Relaxed surfaces of Cs2TlBiO3 (P213)

Miller indices refer to the conventional cell with roughly a = 9.1 Å. A slab's termination, or an adsorbate's site, needn't be the most stable one. Unless it was free, the lattice is the bulk crystal's, which may come from another functional.

A (110) slab (8 Bi, 16 Cs, 24 O and 8 Tl atoms), relaxed in r2SCAN:
56
Lattice="9.157 0 0 0 12.95 0 0 0 29.1812" pbc="T T F"
O 6.89 1.609 8.562
Cs 9.065 0.234 9.585
Cs 4.718 0.144 9.702
Bi 6.969 3.168 9.802
Tl 2.175 3.322 9.799
O 4.638 9.734 9.793
Bi 6.711 9.755 9.802
Cs 0.048 6.457 9.911
Cs 4.509 6.623 9.857
Tl 2.407 9.874 9.941
O 9.021 3.486 9.961
O 6.931 8.152 11.092
O 7.006 11.293 11.117
O 2.255 1.498 11.373
O 6.762 2.028 11.548
O 2.471 5.132 11.515
O 2.325 8.177 11.485
Tl 6.806 0.1 12.848
Bi 2.388 0.122 12.886
Cs 0.106 3.285 12.897
Bi 2.179 6.632 12.873
Cs 4.755 9.814 12.935
Cs 4.425 3.163 12.977
O 0.132 6.535 13.005
Tl 6.917 6.637 12.981
Cs 8.984 9.689 12.997
O 4.428 12.854 12.974
O 2.174 1.387 14.508
O 6.752 8.326 14.673
Cs 4.406 0.024 16.184
Tl 2.339 3.075 16.2
O 4.71 3.178 16.176
Cs 9.003 6.549 16.204
O 9.007 9.808 16.207
Cs 0.177 12.848 16.246
Bi 6.758 3.08 16.309
Cs 4.685 6.427 16.284
Tl 2.227 9.612 16.333
Bi 6.966 9.591 16.295
O 2.184 7.684 17.633
O 6.904 1.535 17.696
O 7.05 4.58 17.666
O 6.834 8.215 17.808
O 2.352 1.56 18.089
O 2.427 11.369 18.064
O 4.443 6.227 19.22
Tl 6.985 12.789 19.24
Cs 9.088 3.09 19.324
Cs 4.626 3.256 19.27
Tl 6.754 6.39 19.382
Bi 2.391 6.545 19.38
O 0.059 12.929 19.388
Bi 2.132 12.908 19.379
Cs 0.139 9.568 19.479
Cs 4.487 9.478 19.596
O 2.312 8.104 20.619

A (111) slab (8 Bi, 16 Cs, 24 O and 8 Tl atoms), relaxed in r2SCAN with the first 24 atoms held:
56
Lattice="12.95 0 0 6.475 11.215 0 0 0 26.8045" pbc="T T F"
O 4.816 1.088 11.997
O 9.6 3.627 11.997
O 5.009 6.5 11.997
O 11.145 0.913 12.053
O 1.693 1.107 12.053
Cs 12.815 3.66 12.063
O 6.587 9.195 12.053
Cs 16.322 9.268 12.063
Cs 9.713 9.502 12.063
Cs 6.475 3.738 12.283
Tl 0 0 13.328
Tl 6.384 0.053 13.477
Tl 9.713 5.502 13.477
Tl 3.329 5.66 13.477
Cs 3.361 1.798 14.711
Cs 9.713 2.012 14.711
Cs 6.351 7.405 14.711
O 11.518 4.605 14.762
O 16.153 7.673 14.762
O 11.179 10.153 14.762
O 6.509 1.935 14.946
O 4.896 4.61 14.946
O 8.019 4.669 14.946
Cs 12.95 7.477 14.913
Tl 12.921 3.73 8.278
Tl 16.209 9.325 8.278
Tl 9.72 9.375 8.278
O 3.257 0.078 9.517
O 11.254 2.782 9.517
O 4.914 8.355 9.517
Cs 0 0 9.635
Cs 9.89 5.537 9.594
O 12.98 5.637 9.599
Cs 16.16 5.797 9.594
O 11.342 8.37 9.599
O 14.528 8.423 9.599
Cs 12.8 11.096 9.594
Bi 12.95 7.477 10.54
Bi 3.233 1.697 10.841
Bi 9.863 1.952 10.841
Bi 6.328 7.566 10.841
Bi 6.475 3.738 15.944
Bi 12.965 3.787 16.042
Bi 9.747 9.309 16.042
Bi 16.138 9.335 16.042
O 11.651 2.629 17.037
O 17.797 8.776 17.037
O 9.401 11.025 17.037
O 13.153 5.468 17.219
O 11.109 8.306 17.219
O 14.589 8.657 17.219
Cs 10.111 5.323 17.48
Cs 16.235 6.095 17.48
Cs 12.504 11.013 17.48
Cs 0 0 17.811
Tl 12.95 7.477 18.586

A (221) slab (16 Bi, 32 Cs, 48 O and 16 Tl atoms), relaxed in r2SCAN with the first 50 atoms held:
112
Lattice="12.95 0 0 6.475 19.425 0 0 0 29.9894" pbc="T T F"
Tl 12.95 3.207 12.639
O 17.959 17.733 12.642
Tl 6.384 3.298 12.769
O 11.518 8.028 12.766
Bi 16.188 12.834 12.829
Bi 9.829 13.027 12.774
O 4.896 8.084 12.941
O 8.019 8.141 12.925
Cs 9.713 5.52 13.422
O 9.6 14.968 13.424
Cs 3.361 5.313 13.481
Cs 12.815 15.018 13.478
O 6.509 5.51 13.67
Cs 6.475 15.153 13.669
Bi 6.475 7.516 14.136
O 4.816 12.525 14.116
O 11.145 12.372 14.217
O 14.643 12.559 14.164
O 4.704 2.575 14.309
Bi 12.834 7.632 14.301
Tl 9.713 17.175 14.338
Tl 16.279 17.328 14.295
Cs 16.188 9.847 14.941
O 9.678 0.189 14.984
O 13.062 9.55 15.015
Cs 9.847 9.623 15.004
Cs 19.301 19.342 15.007
Cs 6.475 0.041 15.182
O 11.484 6.942 15.695
Tl 12.95 11.84 15.692
Bi 3.354 2.236 15.827
Tl 6.384 11.932 15.821
O 11.518 16.662 15.819
Bi 9.713 2.042 15.881
O 17.847 16.717 15.994
O 8.019 16.774 15.978
O 3.125 4.177 16.477
Cs 6.34 4.227 16.531
Cs 16.311 13.947 16.533
Cs 9.713 14.153 16.475
Cs 12.95 4.362 16.721
O 6.509 14.143 16.722
O 11.291 1.733 17.168
O 8.168 1.767 17.216
Bi 6.475 16.149 17.189
O 4.67 1.58 17.269
Tl 9.804 6.536 17.347
Tl 3.238 6.384 17.39
O 4.704 11.209 17.361
Bi 12.834 16.265 17.353
Tl 3.152 0.009 8.415
Tl 9.636 0.173 8.38
O 11.466 4.677 8.55
Cs 6.298 2.036 9
O 3.277 2.193 8.982
Cs 12.948 2.288 8.961
Bi 3.251 4.148 9.696
Bi 9.907 4.357 9.754
O 17.737 18.851 9.772
Tl 12.896 14.052 9.857
O 14.446 18.974 9.896
O 11.262 18.876 9.972
Cs 12.793 6.407 10.314
Cs 16.083 16.434 10.437
O 9.565 6.252 10.529
Cs 6.617 6.444 10.646
Cs 9.861 16.129 10.567
O 12.949 16.263 10.616
O 4.876 3.94 10.949
O 1.731 3.956 11.053
Bi 12.899 18.281 11.07
Tl 9.746 8.494 11.236
Bi 6.265 18.446 11.171
O 11.057 3.625 11.345
O 11.207 13.49 11.277
Tl 3.261 8.735 11.422
O 13.054 0.895 11.902
Cs 3.182 1.279 12.031
O 16.241 10.929 11.98
Cs 9.802 1.052 12.093
Cs 6.415 10.705 12.18
Cs 12.876 10.792 12.158
O 9.597 8.79 17.857
O 13.056 18.245 17.948
Cs 16.044 18.444 17.965
Cs 12.762 8.59 18.159
Cs 6.397 8.703 18.179
Cs 9.951 18.072 18.253
O 5.128 5.875 18.614
O 11.45 15.533 18.61
Bi 9.583 10.74 18.678
Tl 6.425 1.015 18.791
Tl 12.903 1.253 18.805
Bi 16.176 10.813 18.794
O 14.415 5.907 19.05
O 11.286 5.957 19.201
O 15.78 12.75 19.211
Cs 9.691 3.357 19.507
O 12.771 3.303 19.623
Cs 3.289 3.414 19.691
Cs 6.029 12.798 19.716
O 11.23 10.513 19.822
Cs 12.855 13.023 19.941
O 8.057 10.46 20.021
Bi 12.905 5.286 20.279
O 4.553 10.263 20.262
Bi 6.262 5.561 20.371
O 6.56 7.535 20.882
Cs 9.645 8.077 21.028
Cs 3.388 7.567 21.263
O 4.677 5.085 21.49
Tl 6.415 9.752 21.731

A (100) slab (8 Bi, 16 Cs, 24 O and 8 Tl atoms), relaxed in r2SCAN:
56
Lattice="9.157 0 0 0 9.157 0 0 0 34.5189" pbc="T T F"
Cs 9.107 4.915 8.003
Cs 0.367 8.96 8.01
O 0.643 2.422 8.713
O 8.946 7.075 10.134
Tl 7.545 2.322 10.215
O 2.142 0.183 10.327
Bi 1.916 2.231 10.33
O 7.184 4.618 10.295
Bi 6.937 6.667 10.395
Tl 2.243 6.985 10.442
O 0.308 2.367 11.592
O 6.746 6.913 12.428
Cs 4.704 4.622 12.712
Cs 0.058 8.928 12.723
Cs 4.497 9.108 12.654
Cs 9.125 4.87 12.792
O 2.401 6.828 12.813
O 4.811 2.205 14.799
O 6.964 4.45 14.948
Tl 6.804 6.819 14.883
Bi 2.457 6.968 14.874
Tl 2.419 2.238 15.036
Bi 6.852 2.392 15.019
O 2.284 9.006 15.043
O 4.484 6.797 15.114
O 6.98 2.17 17.061
Cs 4.558 0.109 17.165
Cs 4.736 4.462 17.176
Cs 0.157 0.116 17.343
Cs 9.136 4.469 17.354
O 2.401 2.408 17.458
O 9.063 6.939 19.405
Bi 2.274 2.186 19.5
Tl 6.997 2.341 19.483
O 6.863 4.73 19.476
O 2.386 0.128 19.571
Bi 7.036 6.767 19.645
Tl 2.225 6.917 19.636
O 0.233 2.374 19.72
O 6.979 6.908 21.705
Cs 4.546 8.865 21.727
Cs 4.637 4.807 21.796
Cs 0.126 9.113 21.807
Cs 9.076 4.628 21.864
O 2.167 6.822 22.091
O 4.887 2.212 22.927
Tl 6.822 6.75 24.077
Bi 2.359 7.068 24.123
Bi 6.495 2.347 24.188
O 6.72 4.395 24.192
O 2.606 9.118 24.224
Tl 2.966 2.256 24.304
O 4.368 6.661 24.384
O 5.222 2.156 25.806
Cs 4.946 4.776 26.509
Cs 4.529 8.82 26.516
